Relaxed crystal structures

BaSrAuN (Cmcm), relaxed in r2SCAN:
{"group": "Cmcm", "cell": {"a": 3.878, "b": 19.707, "c": 5.337}, "sites": [["Ba", "4c", 0, 0.1012, 0.25], ["Sr", "4c", 0, 0.2839, 0.25], ["Au", "4c", 0, 0.4567, 0.25], ["N", "4c", 0, 0.6967, 0.25]]}

BaSrAuN (Cmcm), relaxed in r2SCANh:
{"group": "Cmcm", "cell": {"a": 3.876, "b": 19.769, "c": 5.327}, "sites": [["Ba", "4c", 0, 0.1021, 0.25], ["Sr", "4c", 0, 0.2836, 0.25], ["Au", "4c", 0, 0.4571, 0.25], ["N", "4c", 0, 0.6967, 0.25]]}

Ba4SrO5 (I4/m), relaxed in r2SCAN:
{"group": "I4/m", "cell": {"a": 8.648, "c": 5.472}, "sites": [["Ba", "8h", 0.2024, 0.3985, 0], ["Sr", "2a", 0, 0, 0], ["O", "2b", 0, 0, 0.5], ["O", "8h", 0.0953, 0.7137, 0]]}

Ba4SrO5 (R-3m), relaxed in r2SCAN:
{"group": "R-3m", "cell": {"a": 3.861, "c": 47.483}, "sites": [["Sr", "3a", 0, 0, 0], ["Ba", "6c", 0, 0, 0.2008], ["Ba", "6c", 0, 0, 0.3976], ["O", "6c", 0, 0, 0.0984], ["O", "6c", 0, 0, 0.3031], ["O", "3b", 0, 0, 0.5]]}

Ba2SrZn2P4 (C2/m), relaxed in r2SCAN:
{"group": "C2/m", "cell": {"a": 16.195, "b": 4.372, "c": 6.815, "beta": 112.18}, "sites": [["Ba", "4i", 0.1448, 0, 0.5798], ["Sr", "2a", 0, 0, 0], ["Zn", "4i", 0.3308, 0, 0.0377], ["P", "4i", 0.202, 0, 0.1545], ["P", "4i", 0.4878, 0, 0.3249]]}

BaSrO2 (R-3m), relaxed in r2SCAN:
{"group": "R-3m", "cell": {"a": 3.775, "c": 18.621}, "sites": [["Ba", "3a", 0, 0, 0], ["Sr", "3b", 0, 0, 0.5], ["O", "6c", 0, 0, 0.2448]]}

Ba2SrTeO6 (R-3), relaxed in r2SCAN:
{"group": "R-3", "cell": {"a": 6.113, "c": 14.745}, "sites": [["Ba", "6c", 0, 0, 0.2516], ["Sr", "3a", 0, 0, 0], ["Te", "3b", 0, 0, 0.5], ["O", "18f", 0.0399, 0.4721, 0.2422]]}

Ba2SrTeO6 (C2/m), relaxed in r2SCAN:
{"group": "I2/m", "cell": {"a": 6.127, "b": 6.054, "c": 8.577, "beta": 89.52}, "sites": [["Ba", "4i", 0.5034, 0, 0.2518], ["Te", "2a", 0, 0, 0], ["Sr", "2c", 0, 0, 0.5], ["O", "4i", 0.0572, 0, 0.2214], ["O", "8j", 0.2199, 0.2254, 0.9693]]}
